Relaxed structures: Fm-3m NaF(100) on P63/mmc BN(0001)

7 cells of NaF(100) on 13 of BN(0001), with [001] along [1-100]; the film is strained by +2.2% and −4.7% in the plane and +0.8% along its normal. The learned potential PET-MAD placed the film on the substrate, for up to three pairs of terminations. DFT then relaxed up to 6 Å on each side of the interface, with the rest of the substrate held and the rest of the film rigid, and the same atoms of each slab alone.

The interface (78 B, 56 F, 78 N and 56 Na atoms), relaxed in r2SCAN+rVV10:
268
Lattice="0 4.3341 0 -16.2649 -2.1671 0 0 0 50.4" pbc="T T F"
N -14.997 -1.444 7.337
N -12.495 -1.444 7.337
B -16.248 -0.722 7.337
B -13.746 -0.722 7.337
B -11.244 -0.722 7.337
B -8.741 -0.722 7.337
B -6.239 -0.722 7.337
N -16.248 0.723 7.337
N -13.746 0.723 7.337
N -11.244 0.723 7.337
N -8.742 0.723 7.337
N -6.239 0.723 7.337
N -3.737 0.723 7.337
N -1.235 0.723 7.337
B -14.997 1.445 7.337
B -12.495 1.445 7.337
B -9.992 1.445 7.337
B -7.49 1.445 7.337
B -4.988 1.445 7.337
B -2.486 1.445 7.337
N -9.993 2.89 7.337
N -7.49 2.89 7.337
N -4.988 2.89 7.337
N -2.486 2.89 7.337
B -3.737 3.612 7.337
B -1.234 3.612 7.337
B -15.023 -1.454 10.66
B -12.521 -1.454 10.66
N -13.772 -0.732 10.66
N -11.27 -0.732 10.66
N -8.768 -0.732 10.66
N -6.266 -0.732 10.66
B -13.772 0.713 10.66
B -11.27 0.713 10.66
B -8.768 0.713 10.66
B -6.265 0.713 10.66
B -3.763 0.713 10.66
B -1.261 0.713 10.66
N -15.023 1.436 10.66
N -12.521 1.436 10.66
N -10.019 1.436 10.66
N -7.517 1.436 10.66
N -5.014 1.436 10.66
N -2.512 1.436 10.66
N -0.01 1.436 10.66
B -10.019 2.88 10.66
B -7.516 2.88 10.66
B -5.014 2.88 10.66
B -2.512 2.88 10.66
B -0.01 2.88 10.66
N -3.763 3.603 10.66
N -1.261 3.603 10.66
N -15.014 -1.445 14.029
N -12.511 -1.445 14.029
B -13.763 -0.722 14.029
B -11.26 -0.722 14.029
B -8.758 -0.722 14.029
B -6.256 -0.722 14.029
N -13.763 0.722 14.029
N -11.26 0.722 14.029
N -8.758 0.722 14.029
N -6.256 0.722 14.029
N -3.753 0.722 14.029
N -1.251 0.722 14.029
B -15.014 1.445 14.029
B -12.511 1.445 14.029
B -10.009 1.445 14.029
B -7.507 1.445 14.029
B -5.005 1.445 14.029
B -2.502 1.445 14.029
B 0 1.445 14.029
N -10.009 2.889 14.029
N -7.507 2.889 14.029
N -5.005 2.889 14.029
N -2.502 2.889 14.029
N 0 2.889 14.029
B -3.753 3.612 14.029
B -1.251 3.612 14.029
B -15.014 -1.445 17.264
B -12.511 -1.445 17.264
N -13.763 -0.722 17.264
N -11.26 -0.722 17.264
N -8.758 -0.722 17.264
N -6.256 -0.722 17.264
B -13.763 0.722 17.264
B -11.26 0.722 17.264
B -8.758 0.722 17.264
B -6.256 0.722 17.264
B -3.753 0.722 17.264
B -1.251 0.722 17.264
N -15.014 1.445 17.264
N -12.511 1.445 17.264
N -10.009 1.445 17.264
N -7.507 1.445 17.264
N -5.005 1.445 17.264
N -2.502 1.445 17.264
N 0 1.445 17.264
B -10.009 2.889 17.264
B -7.507 2.889 17.264
B -5.005 2.889 17.264
B -2.502 2.889 17.264
B 0 2.889 17.264
N -3.753 3.612 17.264
N -1.251 3.612 17.264
N -15.007 -1.434 20.595
N -12.504 -1.434 20.595
B -16.258 -0.712 20.596
B -13.756 -0.712 20.595
B -11.253 -0.712 20.595
B -8.751 -0.712 20.595
B -6.248 -0.712 20.596
N -16.258 0.733 20.595
N -13.756 0.733 20.596
N -11.253 0.732 20.594
N -8.752 0.733 20.595
N -6.249 0.732 20.595
N -3.747 0.732 20.596
N -1.244 0.733 20.596
B -15.007 1.455 20.596
B -12.504 1.455 20.595
B -10.003 1.455 20.595
B -7.5 1.455 20.595
B -4.998 1.455 20.596
B -2.496 1.454 20.596
N -10.002 2.9 20.594
N -7.5 2.9 20.596
N -4.998 2.899 20.595
N -2.495 2.899 20.596
B -3.747 3.621 20.597
B -1.244 3.622 20.596
B -15.024 -1.423 23.907
B -12.515 -1.423 23.94
N -11.266 -0.702 23.87
N -6.26 -0.706 23.894
B -11.265 0.741 23.884
B -8.768 0.74 23.947
B -6.258 0.737 23.9
B -3.763 0.74 23.929
B -1.254 0.742 23.921
N -15.022 1.467 23.904
N -12.515 1.464 23.947
N -10.016 1.464 23.877
N -5.011 1.462 23.864
N -0.007 1.467 23.861
B -10.019 2.907 23.889
B -5.011 2.904 23.881
B -0.006 2.909 23.879
N -3.762 3.629 23.933
N -1.255 3.632 23.923
N -13.771 -0.703 23.972
N -8.766 -0.707 23.956
B -13.771 0.745 23.961
N -7.51 1.459 23.967
N -2.509 1.462 23.978
B -7.51 2.906 23.957
B -2.507 2.909 23.966
F -11.736 -1.14 26.941
F -14.054 1.028 26.935
F -9.406 1.027 26.939
F -4.76 1.027 26.944
F -0.116 1.027 26.945
F -7.089 3.195 26.937
F -2.439 3.196 26.935
Na -14.054 -1.137 26.957
Na -9.404 -1.137 26.96
Na -11.737 1.029 26.961
Na -7.089 1.03 26.957
Na -2.439 1.031 26.956
Na -4.759 3.197 26.965
Na -0.116 3.197 26.966
F -14.056 -1.137 29.247
F -9.409 -1.137 29.247
F -11.732 1.03 29.248
F -7.085 1.03 29.247
F -2.438 1.03 29.247
F -4.762 3.197 29.249
F -0.115 3.197 29.25
Na -11.732 -1.137 29.252
Na -14.056 1.03 29.251
Na -9.409 1.03 29.251
Na -4.762 1.03 29.253
Na -0.115 1.03 29.254
Na -7.086 3.197 29.251
Na -2.438 3.197 29.251
F -11.732 -1.136 31.55
F -14.056 1.031 31.549
F -9.409 1.031 31.549
F -7.085 3.198 31.549
F -2.438 3.198 31.549
Na -14.056 -1.136 31.556
Na -9.409 -1.136 31.556
Na -11.732 1.031 31.556
Na -7.085 1.031 31.556
F -4.761 1.031 31.55
Na -2.438 1.031 31.556
F -0.114 1.031 31.551
Na -4.762 3.198 31.557
Na -0.114 3.198 31.557
F -14.055 -1.136 33.855
Na -11.732 -1.136 33.855
F -9.408 -1.136 33.855
Na -14.055 1.031 33.855
F -11.732 1.031 33.855
Na -9.408 1.031 33.855
F -7.085 1.031 33.855
Na -4.761 1.031 33.855
F -2.438 1.031 33.855
Na -0.114 1.031 33.855
Na -7.085 3.198 33.855
F -4.761 3.198 33.855
Na -2.438 3.198 33.855
F -0.114 3.198 33.855
Na -14.055 -1.136 36.145
F -11.732 -1.136 36.145
Na -9.408 -1.136 36.145
F -14.055 1.031 36.145
Na -11.732 1.031 36.145
F -9.408 1.031 36.145
Na -7.085 1.031 36.145
F -4.761 1.031 36.145
Na -2.438 1.031 36.145
F -0.114 1.031 36.145
F -7.085 3.198 36.145
Na -4.761 3.198 36.145
F -2.438 3.198 36.145
Na -0.114 3.198 36.145
F -14.055 -1.136 38.434
Na -11.732 -1.136 38.434
F -9.408 -1.136 38.434
Na -14.055 1.031 38.434
F -11.732 1.031 38.434
Na -9.408 1.031 38.434
F -7.085 1.031 38.434
Na -4.761 1.031 38.434
F -2.438 1.031 38.434
Na -0.114 1.031 38.434
Na -7.085 3.198 38.434
F -4.761 3.198 38.434
Na -2.438 3.198 38.434
F -0.114 3.198 38.434
Na -14.048 -1.134 40.74
F -11.727 -1.132 40.734
Na -9.401 -1.134 40.74
F -14.051 1.035 40.734
Na -11.725 1.033 40.74
F -9.403 1.035 40.734
Na -7.077 1.033 40.74
F -4.756 1.035 40.734
Na -2.43 1.033 40.74
F -0.109 1.035 40.734
F -7.08 3.202 40.734
Na -4.754 3.2 40.74
F -2.433 3.202 40.734
Na -0.107 3.2 40.74
Na -11.732 -1.138 43.025
Na -14.056 1.029 43.025
Na -9.409 1.029 43.025
Na -4.761 1.029 43.025
Na -0.114 1.029 43.025
Na -7.085 3.196 43.025
Na -2.438 3.196 43.025
F -14.055 -1.137 43.063
F -9.408 -1.137 43.063
F -11.732 1.03 43.063
F -7.085 1.03 43.063
F -2.438 1.03 43.063
F -4.761 3.197 43.063
F -0.114 3.197 43.063

The strained slab of Fm-3m NaF(100) alone (56 F and 56 Na atoms), relaxed in r2SCAN+rVV10:
112
Lattice="0 4.3341 0 -16.2649 -2.1671 0 0 0 30.24" pbc="T T F"
Na -14.053 -1.136 7.081
F -11.73 -1.137 7.067
Na -9.405 -1.137 7.086
F -14.053 1.031 7.066
Na -11.73 1.03 7.082
F -9.406 1.031 7.068
Na -7.083 1.031 7.085
F -4.759 1.03 7.067
Na -2.434 1.031 7.081
F -0.111 1.03 7.065
F -7.083 3.198 7.07
Na -4.759 3.197 7.084
F -2.435 3.198 7.066
Na -0.112 3.197 7.082
F -14.054 -1.135 9.379
Na -11.731 -1.136 9.376
F -9.407 -1.136 9.381
Na -14.053 1.033 9.375
F -11.731 1.031 9.38
Na -9.408 1.031 9.376
F -7.082 1.031 9.381
Na -4.76 1.031 9.375
F -2.435 1.031 9.379
Na -0.112 1.031 9.374
Na -7.081 3.198 9.38
F -4.758 3.198 9.38
Na -2.435 3.198 9.376
F -0.112 3.198 9.379
Na -14.055 -1.133 11.68
F -11.73 -1.134 11.681
Na -9.407 -1.133 11.681
F -14.053 1.034 11.68
Na -11.73 1.033 11.681
F -9.406 1.033 11.681
Na -7.082 1.032 11.682
F -4.759 1.032 11.681
Na -2.435 1.032 11.681
F -0.112 1.033 11.68
F -7.082 3.2 11.681
Na -4.757 3.198 11.681
F -2.435 3.199 11.681
Na -0.112 3.201 11.68
F -14.053 -1.133 13.982
Na -11.729 -1.133 13.982
F -9.406 -1.133 13.982
Na -14.053 1.034 13.982
F -11.729 1.034 13.982
Na -9.406 1.034 13.982
F -7.082 1.034 13.982
Na -4.759 1.034 13.982
F -2.435 1.034 13.982
Na -0.112 1.034 13.982
Na -7.082 3.201 13.982
F -4.759 3.201 13.982
Na -2.435 3.201 13.982
F -0.112 3.201 13.982
Na -14.053 -1.133 16.272
F -11.729 -1.133 16.272
Na -9.406 -1.133 16.272
F -14.053 1.034 16.272
Na -11.729 1.034 16.272
F -9.406 1.034 16.272
Na -7.082 1.034 16.272
F -4.759 1.034 16.272
Na -2.435 1.034 16.272
F -0.112 1.034 16.272
F -7.082 3.201 16.272
Na -4.759 3.201 16.272
F -2.435 3.201 16.272
Na -0.112 3.201 16.272
F -14.053 -1.133 18.562
Na -11.729 -1.133 18.562
F -9.406 -1.133 18.562
Na -14.053 1.034 18.562
F -11.729 1.034 18.562
Na -9.406 1.034 18.562
F -7.082 1.034 18.562
Na -4.759 1.034 18.562
F -2.435 1.034 18.562
Na -0.112 1.034 18.562
Na -7.082 3.201 18.562
F -4.759 3.201 18.562
Na -2.435 3.201 18.562
F -0.112 3.201 18.562
Na -14.046 -1.131 20.867
F -11.725 -1.129 20.861
Na -9.399 -1.131 20.867
F -14.048 1.038 20.861
Na -11.722 1.037 20.867
F -9.401 1.038 20.861
Na -7.075 1.037 20.867
F -4.754 1.038 20.861
Na -2.428 1.037 20.867
F -0.107 1.038 20.861
F -7.078 3.205 20.861
Na -4.751 3.204 20.867
F -2.43 3.205 20.861
Na -0.104 3.204 20.867
F -14.053 -1.134 23.19
Na -11.73 -1.135 23.153
F -9.406 -1.134 23.19
Na -14.053 1.032 23.153
F -11.729 1.033 23.19
Na -9.406 1.032 23.153
F -7.082 1.034 23.19
Na -4.759 1.032 23.153
F -2.435 1.034 23.19
Na -0.112 1.032 23.153
Na -7.082 3.199 23.153
F -4.759 3.201 23.19
Na -2.435 3.199 23.153
F -0.112 3.2 23.19
